Relaxed structures: In0.4375Ga0.5625As/In0.875Ga0.125P on In0.375Al0.625As(001)

Each layer is strained to the substrate's lattice, and an alloy is one quasirandom cell.

Bulk In0.875Ga0.125P, strained in its (001) plane (2 Ga, 14 In and 16 P atoms), relaxed in r2SCAN+rVV10:
32
Lattice="8.235 0 0 0 8.235 0 0 0 11.6687" pbc="T T T"
Ga 4.139 4.134 0.697
In 8.219 4.137 0.701
In 4.136 8.216 0.699
In 8.217 8.213 0.7
P 2.162 4.132 2.066
P 6.075 4.117 2.096
P 6.176 0.002 2.187
P 2.059 8.228 2.157
In 2.079 2.082 3.617
In 6.158 2.081 3.624
In 2.077 6.157 3.61
In 6.157 6.155 3.616
P 4.128 2.059 5.136
P 8.225 2.068 5.105
P 0 6.166 5.074
P 4.117 6.177 5.105
In 4.139 4.136 6.594
In 8.213 4.136 6.586
In 4.136 8.216 6.6
In 8.211 8.215 6.594
P 2.057 4.118 8.023
P 2.066 0 8.053
P 6.176 4.218 8.115
P 6.162 8.131 8.144
In 2.081 2.077 9.51
In 6.157 2.075 9.509
In 2.077 6.158 9.511
Ga 6.159 6.155 9.514
P 0.002 2.057 10.939
P 4.215 6.078 10.94
P 8.135 6.174 10.852
P 4.12 2.159 11.026

A superlattice of the two layers (24 As, 17 Ga, 31 In and 24 P atoms), relaxed in r2SCAN:
96
Lattice="8.235 0 0 0 8.235 0 0 0 35.0786" pbc="T T T"
In 8.217 8.223 0.736
Ga 4.129 4.13 0.779
In 8.215 4.128 0.775
Ga 4.129 8.22 0.806
As 2.16 4.199 2.21
As 2.135 8.155 2.228
As 6.095 0.009 2.293
As 6.067 4.11 2.276
In 2.101 2.072 3.71
Ga 6.119 2.073 3.683
Ga 2.109 6.164 3.655
Ga 6.127 6.164 3.652
As 8.231 6.095 4.972
As 8.116 2.154 5.098
As 4.123 6.178 5.101
As 4.227 2.055 5.229
Ga 4.148 4.155 6.529
Ga 8.189 4.164 6.507
Ga 4.159 8.195 6.537
In 8.197 8.203 6.532
As 2.06 4.122 7.84
As 2.169 0.003 7.931
As 6.16 4.228 7.962
As 6.068 8.135 8.051
In 2.128 2.086 9.487
In 6.123 2.085 9.493
In 2.117 6.156 9.483
Ga 6.122 6.162 9.486
As 8.131 6.184 10.858
As 0.009 2.05 10.981
As 4.228 6.157 11.061
As 4.126 2.073 11.186
Ga 4.163 4.155 12.515
In 8.198 4.159 12.482
Ga 4.16 8.194 12.501
In 8.197 8.192 12.515
As 2.152 4.234 13.9
As 2.173 8.118 13.93
As 6.089 4.122 14.031
As 6.063 8.229 14.059
In 2.112 2.075 15.368
Ga 6.11 2.075 15.422
Ga 2.121 6.158 15.401
Ga 6.12 6.158 15.43
As 0.011 6.177 16.701
As 8.146 2.054 16.766
As 4.194 2.153 16.941
As 4.112 6.078 16.878
In 8.225 4.132 18.334
In 8.224 8.217 18.333
Ga 4.128 4.127 18.393
In 4.126 8.218 18.39
P 2.145 4.106 19.742
P 2.042 0.011 19.831
P 6.089 4.132 19.755
P 6.191 8.224 19.844
In 2.07 2.078 21.313
In 6.165 2.079 21.279
In 2.069 6.156 21.27
In 6.165 6.157 21.295
P 4.138 2.058 22.806
P 8.215 2.067 22.788
P 0.004 6.164 22.753
P 4.112 6.176 22.771
In 4.14 4.136 24.27
In 8.212 4.135 24.267
In 4.138 8.214 24.276
In 8.211 8.213 24.273
P 2.065 0 25.732
P 2.057 4.116 25.702
P 6.178 4.219 25.795
P 6.165 8.129 25.824
In 2.076 2.076 27.192
In 6.165 2.074 27.191
In 2.073 6.157 27.193
Ga 6.166 6.154 27.197
P 0.003 2.056 28.641
P 4.217 6.077 28.61
P 8.135 6.172 28.552
P 4.12 2.158 28.696
Ga 4.141 4.133 30.032
In 4.137 8.215 30.033
In 8.219 4.136 30.082
In 8.217 8.211 30.079
P 2.189 4.14 31.422
P 6.153 0.007 31.548
P 6.051 4.112 31.455
P 2.083 8.218 31.514
In 2.13 2.082 32.957
In 6.107 2.082 32.999
In 2.133 6.156 32.986
In 6.11 6.154 32.968
P 8.226 6.154 34.35
P 0.011 2.08 34.367
P 4.107 2.056 34.593
P 4.137 6.179 34.577
